Relaxed structures: CuAu(101) on Ta-ended TaN(10−12) (tungsten carbide structure)

The metal film is strained to fit the substrate, and the learned potential PET-MAD placed it. DFT then relaxed the substrate's upper half and the film's two nearest planes, with the rest of the film rigid.

The strained film alone (16 Au and 16 Cu atoms), relaxed in r2SCAN+rVV10:
32
Lattice="-5.2145 2.6183 0 -3.9441 -7.8549 0 0 0 28.0893" pbc="T T F"
Au -4.754 -4.748 15.808
Au -7.394 -3.512 15.795
Au -2.817 -0.896 15.786
Au -5.39 0.492 15.817
Cu -4.526 -7.385 15.868
Cu -7.017 -6.147 15.878
Cu -2.441 -3.522 15.88
Cu -5.149 -2.16 15.882
Cu -3.31 -5.179 18.022
Cu -5.965 -3.846 18.021
Cu -1.385 -1.228 18.012
Cu -3.945 0.057 18.015
Au -5.616 -6.464 18.103
Au -8.247 -5.188 18.063
Au -3.662 -2.575 18.069
Au -6.249 -1.225 18.101
Cu -4.269 -7.034 20.259
Cu -6.876 -5.725 20.259
Au -4.586 -4.416 20.259
Au -7.193 -3.106 20.259
Cu -2.297 -3.106 20.259
Cu -4.904 -1.797 20.259
Au -2.614 -0.488 20.259
Au -5.221 0.821 20.259
Au -5.362 -5.961 22.475
Au -7.969 -4.652 22.475
Cu -3.073 -4.652 22.475
Cu -5.68 -3.342 22.475
Au -3.39 -2.033 22.475
Au -5.997 -0.724 22.475
Cu -1.1 -0.724 22.475
Cu -3.708 0.585 22.475

The substrate's slab alone (21 N and 21 Ta atoms), relaxed in r2SCAN+rVV10:
42
Lattice="-5.2145 2.6183 0 -3.9441 -7.8549 0 0 0 28.0893" pbc="T T F"
N -3.777 -6.3 5.5
N -2.462 -3.681 5.5
N -1.148 -1.063 5.5
Ta -3.981 -4.558 6.269
Ta -2.666 -1.94 6.269
Ta -1.351 0.679 6.269
N -5.852 -3.619 6.782
N -4.537 -1 6.782
N -3.222 1.618 6.782
Ta -7.77 -4.294 7.394
Ta -6.456 -1.676 7.394
Ta -5.141 0.942 7.394
N -4.557 -5.907 8.01
N -3.243 -3.289 8.01
N -1.928 -0.671 8.01
Ta -5.182 -3.955 8.775
Ta -3.867 -1.337 8.775
Ta -2.553 1.282 8.775
N -7.12 -2.982 9.154
N -5.805 -0.363 9.154
N -4.491 2.255 9.154
Ta -3.849 -6.263 10
Ta -2.535 -3.645 10
Ta -1.22 -1.027 10
N -5.792 -5.287 10.458
N -4.478 -2.669 10.458
N -3.163 -0.051 10.458
Ta -6.427 -3.329 11.258
Ta -5.113 -0.711 11.258
Ta -3.798 1.907 11.258
N -3.158 -4.972 11.679
N -1.843 -2.353 11.679
N -0.528 0.265 11.679
Ta -5.118 -5.626 12.566
Ta -3.804 -3.008 12.566
Ta -2.489 -0.389 12.566
N -7.085 -4.638 12.856
N -5.771 -2.02 12.856
N -4.456 0.599 12.856
Ta -7.734 -2.675 13.657
Ta -6.42 -0.057 13.657
Ta -5.105 2.561 13.657

The strained film alone (16 Au and 16 Cu atoms), relaxed in r2SCAN+rVV10:
32
Lattice="-5.2145 2.6183 0 -3.9441 -7.8549 0 0 0 28.0893" pbc="T T F"
Au -4.238 -3.799 15.823
Au -6.845 -2.49 15.823
Au -2.266 0.128 15.823
Au -4.873 1.437 15.823
Cu -3.927 -6.432 15.873
Cu -6.534 -5.123 15.873
Cu -1.955 -2.505 15.873
Cu -4.562 -1.195 15.873
Cu -2.839 -4.267 18.037
Cu -5.447 -2.958 18.037
Cu -0.867 -0.34 18.037
Cu -3.475 0.97 18.037
Au -5.131 -5.58 18.082
Au -7.738 -4.271 18.082
Au -3.159 -1.652 18.082
Au -5.766 -0.343 18.082
Cu -3.789 -6.159 20.266
Cu -6.396 -4.85 20.266
Au -4.106 -3.541 20.266
Au -6.714 -2.232 20.266
Cu -1.817 -2.232 20.266
Cu -4.424 -0.922 20.266
Au -2.134 0.387 20.266
Au -4.742 1.696 20.266
Au -4.882 -5.086 22.482
Au -7.489 -3.777 22.482
Cu -2.593 -3.777 22.482
Cu -5.2 -2.468 22.482
Au -2.91 -1.158 22.482
Au -5.517 0.151 22.482
Cu -0.621 0.151 22.482
Cu -3.228 1.46 22.482
